Relaxed structures from a DFT study of SiH2I2 adsorbed on bare Mo(110)

They can include metastable forms and reference structures, such as a clean host or a free molecule. Learned potentials proposed many of the starting structures, and made any amorphous part.

A slab (H2I2Mo64Si), relaxed in r2SCAN+rVV10 with the first 32 atoms held:
69
Lattice="10.8912 0 0 -3.6304 10.2683 0 0 0 28" pbc="T T F"
Mo 0.908 1.284 5
Mo 3.63 1.284 5
Mo 6.353 1.284 5
Mo 9.076 1.284 5
Mo 0 3.851 5
Mo 2.723 3.851 5
Mo 5.446 3.851 5
Mo 8.168 3.851 5
Mo -0.908 6.418 5
Mo 1.815 6.418 5
Mo 4.538 6.418 5
Mo 7.261 6.418 5
Mo -1.815 8.985 5
Mo 0.908 8.985 5
Mo 3.63 8.985 5
Mo 6.353 8.985 5
Mo 0 0 7.223
Mo 2.723 0 7.223
Mo 5.446 0 7.223
Mo 8.168 0 7.223
Mo -0.908 2.567 7.223
Mo 1.815 2.567 7.223
Mo 4.538 2.567 7.223
Mo 7.261 2.567 7.223
Mo -1.815 5.134 7.223
Mo 0.908 5.134 7.223
Mo 3.63 5.134 7.223
Mo 6.353 5.134 7.223
Mo -2.723 7.701 7.223
Mo 0 7.701 7.223
Mo 2.723 7.701 7.223
Mo 5.446 7.701 7.223
Mo 3.622 1.268 9.427
Mo -0.002 3.849 9.393
Mo 1.824 6.411 9.45
Mo 7.273 6.431 9.427
Mo 3.631 8.987 9.393
Mo 0.895 1.284 9.469
Mo 6.351 1.279 9.467
Mo 9.067 1.29 9.46
Mo 2.719 3.847 9.464
Mo 5.435 3.858 9.465
Mo 8.172 3.854 9.467
Mo -0.899 6.417 9.467
Mo 4.54 6.422 9.464
Mo -1.823 8.99 9.454
Mo 0.911 8.977 9.467
Mo 6.348 8.996 9.469
Mo 2.693 0.001 11.608
Mo 8.129 0.023 11.579
Mo 4.488 2.514 11.641
Mo 1.781 2.591 11.566
Mo 9.948 2.597 11.58
Mo -1.781 5.128 11.581
Mo 0.923 5.115 11.568
Mo 6.386 5.198 11.641
Mo -2.733 7.729 11.608
Mo -0.023 7.717 11.639
Mo 2.746 7.693 11.568
Mo 5.411 7.725 11.566
Mo 1.833 10.239 11.581
Mo 7.202 2.608 11.691
Mo 3.682 5.098 11.727
Mo -3.587 10.237 11.666
H 4.138 0.84 12.688
H 7.847 6.087 12.688
Si 5.402 3.881 13.435
I 9.393 1.059 13.89
I 1.538 6.613 13.876

A slab (H2I2Mo64Si), relaxed in r2SCAN+rVV10 with the first 32 atoms held:
69
Lattice="10.8912 0 0 -3.6304 10.2683 0 0 0 28" pbc="T T F"
Mo 0.908 1.284 5
Mo 3.63 1.284 5
Mo 6.353 1.284 5
Mo 9.076 1.284 5
Mo 0 3.851 5
Mo 2.723 3.851 5
Mo 5.446 3.851 5
Mo 8.168 3.851 5
Mo -0.908 6.418 5
Mo 1.815 6.418 5
Mo 4.538 6.418 5
Mo 7.261 6.418 5
Mo -1.815 8.985 5
Mo 0.908 8.985 5
Mo 3.63 8.985 5
Mo 6.353 8.985 5
Mo 0 0 7.223
Mo 2.723 0 7.223
Mo 5.446 0 7.223
Mo 8.168 0 7.223
Mo -0.908 2.567 7.223
Mo 1.815 2.567 7.223
Mo 4.538 2.567 7.223
Mo 7.261 2.567 7.223
Mo -1.815 5.134 7.223
Mo 0.908 5.134 7.223
Mo 3.63 5.134 7.223
Mo 6.353 5.134 7.223
Mo -2.723 7.701 7.223
Mo 0 7.701 7.223
Mo 2.723 7.701 7.223
Mo 5.446 7.701 7.223
Mo 0.892 1.267 9.44
Mo 2.727 3.849 9.414
Mo 8.154 3.831 9.416
Mo 4.553 6.439 9.427
Mo 0.914 9.006 9.42
Mo 6.355 8.955 9.443
Mo 3.617 1.282 9.475
Mo 6.337 1.294 9.453
Mo 9.078 1.278 9.466
Mo 0.007 3.848 9.487
Mo 5.443 3.86 9.455
Mo -0.898 6.407 9.451
Mo 1.812 6.419 9.466
Mo 7.279 6.411 9.464
Mo -1.81 8.976 9.469
Mo 3.626 8.994 9.461
Mo 5.438 0.009 11.597
Mo 8.148 0.008 11.571
Mo 7.225 2.566 11.585
Mo 9.892 2.604 11.616
Mo 6.387 5.117 11.577
Mo 9.068 5.105 11.604
Mo 3.658 5.194 11.606
Mo 0.02 7.705 11.598
Mo 2.711 7.73 11.576
Mo 5.461 7.701 11.562
Mo 8.129 7.744 11.621
Mo -3.608 10.229 11.598
Mo -0.837 10.225 11.593
Mo 1.793 2.541 11.687
Mo 4.531 2.556 11.673
Mo 0.957 5.093 11.671
H 3.558 5.416 13.422
Si 2.978 3.805 13.475
I 0.292 1.528 13.892
I -0.584 6.179 13.893
H 2.826 3.788 14.956

A slab (H2I2Mo64Si), relaxed in r2SCAN+rVV10 with the first 32 atoms held:
69
Lattice="10.8912 0 0 -3.6304 10.2683 0 0 0 28" pbc="T T F"
Mo 0.908 1.284 5
Mo 3.63 1.284 5
Mo 6.353 1.284 5
Mo 9.076 1.284 5
Mo 0 3.851 5
Mo 2.723 3.851 5
Mo 5.446 3.851 5
Mo 8.168 3.851 5
Mo -0.908 6.418 5
Mo 1.815 6.418 5
Mo 4.538 6.418 5
Mo 7.261 6.418 5
Mo -1.815 8.985 5
Mo 0.908 8.985 5
Mo 3.63 8.985 5
Mo 6.353 8.985 5
Mo 0 0 7.223
Mo 2.723 0 7.223
Mo 5.446 0 7.223
Mo 8.168 0 7.223
Mo -0.908 2.567 7.223
Mo 1.815 2.567 7.223
Mo 4.538 2.567 7.223
Mo 7.261 2.567 7.223
Mo -1.815 5.134 7.223
Mo 0.908 5.134 7.223
Mo 3.63 5.134 7.223
Mo 6.353 5.134 7.223
Mo -2.723 7.701 7.223
Mo 0 7.701 7.223
Mo 2.723 7.701 7.223
Mo 5.446 7.701 7.223
Mo 0.903 1.278 9.447
Mo 3.618 1.261 9.426
Mo -0.028 3.827 9.412
Mo 7.286 6.431 9.436
Mo 3.64 9.008 9.421
Mo 6.354 8.988 9.445
Mo 6.347 1.303 9.458
Mo 9.063 1.289 9.458
Mo 2.734 3.839 9.457
Mo 8.162 3.842 9.454
Mo 5.436 3.86 9.454
Mo -0.902 6.417 9.488
Mo 1.831 6.417 9.463
Mo 4.541 6.42 9.456
Mo -1.796 8.977 9.475
Mo 0.926 8.986 9.457
Mo 6.348 5.16 11.547
Mo 2.703 0.003 11.567
Mo 5.42 0.016 11.592
Mo 10.882 0.006 11.587
Mo 4.505 2.539 11.586
Mo 7.284 2.539 11.622
Mo -0.915 2.587 11.582
Mo 1.816 2.556 11.584
Mo 0.902 5.035 11.564
Mo -1.765 5.131 11.638
Mo 2.766 7.741 11.628
Mo 5.44 7.709 11.578
Mo 8.111 7.758 11.602
Mo 4.533 10.258 11.574
Mo 3.615 5.152 11.765
Mo 0.054 7.64 11.771
H 1.516 8.706 12.733
Si 1.956 6.226 13.428
I 5.316 3.948 13.878
I -1.712 6.827 13.97
H 1.806 6.376 14.907

A slab (H2I2Mo64Si), relaxed in r2SCAN+rVV10 with the first 32 atoms held:
69
Lattice="10.8912 0 0 -3.6304 10.2683 0 0 0 28" pbc="T T F"
Mo 0.908 1.284 5
Mo 3.63 1.284 5
Mo 6.353 1.284 5
Mo 9.076 1.284 5
Mo 0 3.851 5
Mo 2.723 3.851 5
Mo 5.446 3.851 5
Mo 8.168 3.851 5
Mo -0.908 6.418 5
Mo 1.815 6.418 5
Mo 4.538 6.418 5
Mo 7.261 6.418 5
Mo -1.815 8.985 5
Mo 0.908 8.985 5
Mo 3.63 8.985 5
Mo 6.353 8.985 5
Mo 0 0 7.223
Mo 2.723 0 7.223
Mo 5.446 0 7.223
Mo 8.168 0 7.223
Mo -0.908 2.567 7.223
Mo 1.815 2.567 7.223
Mo 4.538 2.567 7.223
Mo 7.261 2.567 7.223
Mo -1.815 5.134 7.223
Mo 0.908 5.134 7.223
Mo 3.63 5.134 7.223
Mo 6.353 5.134 7.223
Mo -2.723 7.701 7.223
Mo 0 7.701 7.223
Mo 2.723 7.701 7.223
Mo 5.446 7.701 7.223
Mo 3.605 1.27 9.436
Mo 0.028 3.874 9.412
Mo -0.903 6.423 9.447
Mo 7.273 6.44 9.426
Mo 0.907 8.982 9.445
Mo 3.621 8.961 9.421
Mo 0.902 1.284 9.488
Mo 6.35 1.281 9.456
Mo 9.06 1.284 9.462
Mo 5.455 3.841 9.454
Mo 2.729 3.859 9.454
Mo 8.157 3.862 9.457
Mo 1.829 6.412 9.459
Mo 4.544 6.398 9.458
Mo -1.834 8.992 9.475
Mo 6.335 8.983 9.457
Mo 4.543 2.541 11.547
Mo 1.765 2.57 11.638
Mo -0.902 2.666 11.564
Mo -1.816 5.145 11.584
Mo 0.915 5.114 11.581
Mo 3.607 5.162 11.621
Mo 6.385 5.162 11.587
Mo -2.703 7.697 11.567
Mo 0.009 7.695 11.587
Mo 2.727 7.712 11.574
Mo 5.471 7.685 11.593
Mo -0.851 10.211 11.602
Mo 4.495 10.228 11.628
Mo 1.82 10.26 11.578
Mo 10.836 0.06 11.771
Mo 7.276 2.547 11.765
H 5.744 9.262 12.736
Si 8.936 1.477 13.428
I 5.58 3.749 13.879
I 1.712 0.875 13.97
H 9.083 1.317 14.906

A slab (H2I2Mo64Si), relaxed in r2SCAN+rVV10 with the first 32 atoms held:
69
Lattice="10.8912 0 0 -3.6304 10.2683 0 0 0 28" pbc="T T F"
Mo 0.908 1.284 5
Mo 3.63 1.284 5
Mo 6.353 1.284 5
Mo 9.076 1.284 5
Mo 0 3.851 5
Mo 2.723 3.851 5
Mo 5.446 3.851 5
Mo 8.168 3.851 5
Mo -0.908 6.418 5
Mo 1.815 6.418 5
Mo 4.538 6.418 5
Mo 7.261 6.418 5
Mo -1.815 8.985 5
Mo 0.908 8.985 5
Mo 3.63 8.985 5
Mo 6.353 8.985 5
Mo 0 0 7.223
Mo 2.723 0 7.223
Mo 5.446 0 7.223
Mo 8.168 0 7.223
Mo -0.908 2.567 7.223
Mo 1.815 2.567 7.223
Mo 4.538 2.567 7.223
Mo 7.261 2.567 7.223
Mo -1.815 5.134 7.223
Mo 0.908 5.134 7.223
Mo 3.63 5.134 7.223
Mo 6.353 5.134 7.223
Mo -2.723 7.701 7.223
Mo 0 7.701 7.223
Mo 2.723 7.701 7.223
Mo 5.446 7.701 7.223
Mo 3.613 1.267 9.424
Mo 5.46 3.846 9.436
Mo 0.022 3.87 9.428
Mo 7.271 6.449 9.419
Mo 0.906 8.98 9.447
Mo 3.627 8.959 9.433
Mo 0.896 1.29 9.473
Mo 6.352 1.285 9.452
Mo 9.067 1.292 9.456
Mo 2.732 3.833 9.457
Mo 8.185 3.843 9.464
Mo -0.909 6.422 9.451
Mo 1.825 6.407 9.466
Mo 4.537 6.411 9.487
Mo -1.822 8.998 9.464
Mo 6.362 8.994 9.454
Mo 8.137 0 11.546
Mo 4.516 2.52 11.618
Mo -0.879 2.601 11.591
Mo 1.805 2.583 11.596
Mo -1.81 5.133 11.584
Mo 0.92 5.134 11.568
Mo 6.415 5.133 11.587
Mo -0.008 7.695 11.584
Mo 2.651 7.746 11.608
Mo 5.472 7.661 11.633
Mo 8.141 7.688 11.59
Mo -3.599 10.244 11.634
Mo -0.922 10.266 11.572
Mo 1.813 10.257 11.57
Mo 3.682 5.154 11.692
Mo 7.247 2.588 11.76
H 4.152 2.754 13.394
Si 5.598 3.714 13.467
I 8.942 1.366 13.877
I 3.898 7.046 13.966
H 5.526 3.845 14.949

A slab (H2I2Mo64Si), relaxed in r2SCAN+rVV10 with the first 32 atoms held:
69
Lattice="10.8912 0 0 -3.6304 10.2683 0 0 0 28" pbc="T T F"
Mo 0.908 1.284 5
Mo 3.63 1.284 5
Mo 6.353 1.284 5
Mo 9.076 1.284 5
Mo 0 3.851 5
Mo 2.723 3.851 5
Mo 5.446 3.851 5
Mo 8.168 3.851 5
Mo -0.908 6.418 5
Mo 1.815 6.418 5
Mo 4.538 6.418 5
Mo 7.261 6.418 5
Mo -1.815 8.985 5
Mo 0.908 8.985 5
Mo 3.63 8.985 5
Mo 6.353 8.985 5
Mo 0 0 7.223
Mo 2.723 0 7.223
Mo 5.446 0 7.223
Mo 8.168 0 7.223
Mo -0.908 2.567 7.223
Mo 1.815 2.567 7.223
Mo 4.538 2.567 7.223
Mo 7.261 2.567 7.223
Mo -1.815 5.134 7.223
Mo 0.908 5.134 7.223
Mo 3.63 5.134 7.223
Mo 6.353 5.134 7.223
Mo -2.723 7.701 7.223
Mo 0 7.701 7.223
Mo 2.723 7.701 7.223
Mo 5.446 7.701 7.223
Mo 3.635 1.31 9.414
Mo 9.087 1.258 9.434
Mo -0.019 3.833 9.436
Mo 1.823 6.421 9.432
Mo 7.25 6.397 9.414
Mo 3.65 9.012 9.414
Mo 0.913 1.27 9.466
Mo 6.349 1.292 9.461
Mo 8.167 3.841 9.463
Mo 2.705 3.856 9.473
Mo 5.428 3.863 9.452
Mo -0.898 6.412 9.482
Mo 4.539 6.426 9.458
Mo -1.802 8.973 9.454
Mo 0.901 8.992 9.469
Mo 6.374 8.977 9.463
Mo 2.757 0.007 11.596
Mo 5.418 0.036 11.585
Mo 10.844 0.026 11.63
Mo -0.888 2.513 11.583
Mo 1.88 2.521 11.594
Mo 4.52 2.591 11.586
Mo 7.23 2.575 11.567
Mo 6.325 5.127 11.584
Mo 8.986 5.166 11.617
Mo 5.484 7.655 11.579
Mo 8.177 7.662 11.599
Mo 2.766 7.769 11.613
Mo 4.569 10.244 11.575
Mo 0.874 5.089 11.678
Mo 3.612 5.146 11.693
Mo 0.076 7.662 11.71
H 3.116 9.39 12.674
Si 1.984 6.404 13.446
I -0.619 4.071 13.884
I -1.541 8.791 13.885
H 1.842 6.394 14.934

A slab (H2I2Mo64Si), relaxed in rev-vdW-DF2 with the first 32 atoms held:
69
Lattice="10.9054 0 0 -3.6351 10.2817 0 0 0 28.0364" pbc="T T F"
Mo 0.909 1.286 5.007
Mo 3.635 1.286 5.007
Mo 6.361 1.286 5.007
Mo 9.088 1.286 5.007
Mo 0 3.856 5.007
Mo 2.727 3.856 5.007
Mo 5.453 3.856 5.007
Mo 8.179 3.856 5.007
Mo -0.909 6.426 5.007
Mo 1.817 6.426 5.007
Mo 4.544 6.426 5.007
Mo 7.27 6.426 5.007
Mo -1.817 8.997 5.007
Mo 0.909 8.997 5.007
Mo 3.635 8.997 5.007
Mo 6.361 8.997 5.007
Mo 0 0 7.232
Mo 2.727 0 7.232
Mo 5.453 0 7.232
Mo 8.179 0 7.232
Mo -0.909 2.57 7.232
Mo 1.817 2.57 7.232
Mo 4.544 2.57 7.232
Mo 7.27 2.57 7.232
Mo -1.817 5.141 7.232
Mo 0.909 5.141 7.232
Mo 3.635 5.141 7.232
Mo 6.361 5.141 7.232
Mo -2.727 7.711 7.232
Mo 0 7.711 7.232
Mo 2.727 7.711 7.232
Mo 5.453 7.711 7.232
Mo 3.627 1.269 9.437
Mo -0.002 3.854 9.408
Mo 7.282 6.439 9.437
Mo 3.636 8.999 9.408
Mo 0.895 1.288 9.48
Mo 6.361 1.278 9.477
Mo 9.08 1.291 9.473
Mo 2.721 3.853 9.475
Mo 5.441 3.864 9.472
Mo 8.186 3.859 9.477
Mo -0.898 6.423 9.478
Mo 1.826 6.42 9.464
Mo 4.544 6.432 9.475
Mo -1.825 9.002 9.459
Mo 0.915 8.987 9.478
Mo 6.355 9.009 9.48
Mo 2.7 0.006 11.622
Mo 8.139 0.028 11.601
Mo 1.784 2.596 11.581
Mo 9.957 2.599 11.601
Mo -1.782 5.128 11.597
Mo 0.929 5.12 11.59
Mo -0.041 7.74 11.642
Mo 2.752 7.699 11.591
Mo 5.417 7.734 11.581
Mo 8.164 7.734 11.622
Mo 1.842 10.253 11.597
Mo 4.492 2.516 11.652
Mo 7.202 2.618 11.688
Mo 3.694 5.099 11.727
Mo 6.395 5.208 11.652
Mo -3.576 10.24 11.675
H 4.157 0.844 12.723
H 7.86 6.08 12.723
Si 5.408 3.887 13.465
I 9.492 0.999 13.915
I 1.442 6.691 13.898

A slab (H2I2Mo64Si), relaxed in vdW-DF2 with the first 32 atoms held:
69
Lattice="11.1831 0 0 -3.7277 10.5435 0 0 0 28.7504" pbc="T T F"
Mo 0.932 1.318 5.134
Mo 3.727 1.318 5.134
Mo 6.523 1.318 5.134
Mo 9.319 1.318 5.134
Mo 0 3.954 5.134
Mo 2.796 3.954 5.134
Mo 5.592 3.954 5.134
Mo 8.387 3.954 5.134
Mo -0.932 6.59 5.134
Mo 1.864 6.59 5.134
Mo 4.66 6.59 5.134
Mo 7.456 6.59 5.134
Mo -1.864 9.226 5.134
Mo 0.932 9.226 5.134
Mo 3.727 9.226 5.134
Mo 6.523 9.226 5.134
Mo 0 0 7.417
Mo 2.796 0 7.417
Mo 5.592 0 7.417
Mo 8.387 0 7.417
Mo -0.932 2.636 7.417
Mo 1.864 2.636 7.417
Mo 4.66 2.636 7.417
Mo 7.456 2.636 7.417
Mo -1.864 5.272 7.417
Mo 0.932 5.272 7.417
Mo 3.727 5.272 7.417
Mo 6.523 5.272 7.417
Mo -2.796 7.907 7.417
Mo 0 7.907 7.417
Mo 2.796 7.907 7.417
Mo 5.592 7.907 7.417
Mo 0.915 1.321 9.727
Mo 3.718 1.3 9.676
Mo 6.52 1.309 9.719
Mo 9.311 1.323 9.731
Mo 2.789 3.949 9.717
Mo -0.003 3.951 9.66
Mo 5.577 3.964 9.714
Mo 8.394 3.96 9.719
Mo -0.919 6.587 9.724
Mo 1.874 6.583 9.72
Mo 4.662 6.597 9.717
Mo 7.47 6.604 9.676
Mo -1.873 9.232 9.695
Mo 0.939 9.214 9.724
Mo 3.729 9.229 9.66
Mo 6.515 9.241 9.727
Mo 2.765 0.005 11.914
Mo 8.334 0.041 11.915
Mo 1.825 2.678 11.866
Mo 10.194 2.673 11.915
Mo -1.823 5.242 11.886
Mo 0.961 5.251 11.903
Mo -0.059 7.949 11.932
Mo 2.825 7.886 11.903
Mo 5.539 7.93 11.866
Mo 8.372 7.935 11.914
Mo 1.906 10.515 11.886
Mo 4.609 2.583 11.962
Mo 7.38 2.689 11.97
Mo 3.8 5.221 12.008
Mo 6.556 5.337 11.962
Mo -3.643 10.484 11.972
H 4.275 0.846 13.004
H 8.083 6.231 13.004
Si 5.537 3.992 13.796
I 1.388 6.926 14.335
I 9.826 0.959 14.351
